Relaxed structures: MgS0.4375Se0.5625/Hg0.3125Zn0.6875Se on Zn0.1875Cd0.8125Se(001)

Each layer is strained to the substrate's lattice, and an alloy is one quasirandom cell.

Bulk MgS0.4375Se0.5625, strained in its (001) plane (16 Mg, 7 S and 9 Se atoms), relaxed in r2SCAN+rVV10:
32
Lattice="8.5249 0 0 0 8.5249 0 0 0 10.9113" pbc="T T T"
Mg 0.006 4.26 0.543
Mg 0.059 0.002 0.596
Mg 4.246 4.201 0.609
Mg 4.178 0.073 0.664
S 2.097 0.033 1.997
Se 6.408 0.022 1.985
Se 6.413 4.225 2
Se 2.103 4.255 2.012
Mg 2.106 6.477 3.325
Mg 2.07 2.078 3.383
Mg 6.393 6.392 3.389
Mg 6.477 2.111 3.488
S 0.045 2.112 4.8
Se 4.238 2.124 4.787
Se 0.018 6.394 4.81
Se 4.225 6.402 4.788
Mg 4.202 0.002 6.227
Mg 0.06 0.058 6.168
Mg 0.08 4.179 6.158
Mg 4.203 4.261 6.221
S 2.11 0.016 7.548
Se 6.415 0.031 7.545
S 2.117 4.234 7.551
Se 6.424 4.245 7.552
Mg 2.071 6.386 8.795
Mg 2.124 2.124 8.864
Mg 6.477 6.412 8.938
Mg 6.394 2.129 9.012
S 0.038 2.118 10.208
S 4.218 2.121 10.201
S 0.05 6.407 10.215
Se 4.231 6.412 10.204

Bulk Hg0.3125Zn0.6875Se, strained in its (001) plane (5 Hg, 16 Se and 11 Zn atoms), relaxed in r2SCAN+rVV10:
32
Lattice="8.5249 0 0 0 8.5249 0 0 0 10.9921" pbc="T T T"
Hg 0.029 4.31 0.713
Zn 4.256 4.309 0.684
Hg 0.026 8.466 0.686
Hg 4.245 8.473 0.661
Se 6.272 4.41 2.097
Se 2.262 4.265 2.179
Se 6.395 8.404 2.213
Se 2.138 0.003 2.291
Zn 2.15 2.159 3.538
Hg 6.379 2.179 3.546
Zn 2.15 6.372 3.534
Zn 6.378 6.375 3.547
Se 8.514 6.377 4.819
Se 4.274 6.394 4.854
Se 0.123 2.138 4.951
Se 4.136 2.132 4.986
Zn 4.27 4.3 6.183
Zn 8.509 4.296 6.172
Zn 4.267 8.487 6.192
Zn 8.51 8.482 6.182
Se 2.127 4.393 7.413
Se 2.135 8.394 7.449
Se 6.375 0.002 7.514
Se 6.389 4.255 7.481
Hg 2.168 2.145 8.837
Zn 6.367 2.147 8.829
Zn 2.15 6.375 8.831
Zn 6.363 6.373 8.807
Se 0 6.385 10.04
Se 8.399 2.129 10.19
Se 4.249 6.266 10.151
Se 4.393 2.254 10.303

A superlattice of the two layers (9 Hg, 24 Mg, 9 S, 39 Se and 15 Zn atoms), relaxed in r2SCAN:
96
Lattice="8.5249 0 0 0 8.5249 0 0 0 32.9268" pbc="T T T"
Mg 0.02 4.284 0.675
Mg 4.243 4.271 0.733
Mg 0.081 8.495 0.677
Mg 4.183 8.516 0.77
Se 6.423 0.006 2.057
Se 6.414 4.247 2.097
Se 2.11 4.273 2.131
S 2.103 8.513 2.093
Mg 2.067 2.06 3.436
Mg 2.12 6.464 3.438
Mg 6.46 2.113 3.531
Mg 6.402 6.401 3.49
S 0.035 2.115 4.826
Se 4.229 2.115 4.83
Se 0.023 6.403 4.884
Se 4.238 6.403 4.868
Mg 0.065 0.078 6.199
Mg 0.073 4.176 6.176
Mg 4.195 0.009 6.277
Mg 4.19 4.247 6.257
S 2.102 0.023 7.563
Se 6.418 0.025 7.55
S 2.102 4.234 7.565
Se 6.421 4.233 7.557
Mg 2.052 6.394 8.783
Mg 2.117 2.125 8.856
Mg 6.468 6.403 8.919
Mg 6.403 2.117 8.994
S 4.221 2.111 10.143
S 0.038 2.103 10.181
S 0.04 6.418 10.197
Se 4.22 6.411 10.167
Mg 4.241 4.183 11.444
Mg 0.018 4.251 11.388
Mg 0.07 0.009 11.495
Mg 4.185 0.08 11.515
Se 2.112 4.218 12.83
Se 6.408 4.222 12.799
S 2.131 0.043 12.865
Se 6.386 0.036 12.851
Mg 2.157 6.441 14.098
Mg 6.351 6.373 14.184
Mg 2.076 2.086 14.254
Mg 6.451 2.148 14.314
Se 0.024 6.4 15.473
S 0.019 2.124 15.565
Se 4.216 6.258 15.603
Se 4.243 2.271 15.653
Hg 0.048 0.013 17.038
Hg 0.066 4.248 17.043
Hg 4.222 8.511 17.031
Zn 4.217 4.283 17.085
Se 6.292 4.387 18.418
Se 6.401 8.428 18.54
Se 2.242 4.26 18.587
Se 2.129 0.016 18.682
Zn 2.144 2.157 19.933
Hg 6.378 2.185 19.908
Zn 2.138 6.384 19.908
Zn 6.388 6.379 19.855
Se 4.289 6.394 21.185
Se 8.498 6.38 21.175
Se 0.111 2.138 21.326
Se 4.144 2.134 21.355
Zn 4.274 4.309 22.533
Zn 8.504 4.3 22.532
Zn 4.274 8.479 22.539
Zn 8.505 8.48 22.542
Se 6.387 4.262 23.837
Se 2.128 4.398 23.758
Se 2.138 8.394 23.794
Se 6.374 0.002 23.871
Hg 2.166 2.149 25.182
Zn 6.37 2.15 25.177
Zn 2.144 6.378 25.174
Zn 6.361 6.378 25.157
Se 8.52 6.384 26.387
Se 8.397 2.131 26.542
Se 4.249 6.265 26.488
Se 4.396 2.257 26.645
Zn 4.27 4.313 28.013
Hg 0.023 8.46 28.024
Hg 4.253 8.469 27.98
Hg 0.026 4.313 28.054
Se 6.269 4.427 29.45
Se 2.273 4.273 29.486
Se 6.387 8.393 29.551
Se 2.148 8.523 29.598
Zn 2.164 2.164 30.826
Hg 6.376 2.175 30.859
Zn 2.173 6.371 30.85
Zn 6.356 6.388 30.923
Se 0.024 6.376 32.133
Se 0.15 2.139 32.227
Se 4.241 6.401 32.235
Se 4.12 2.125 32.297
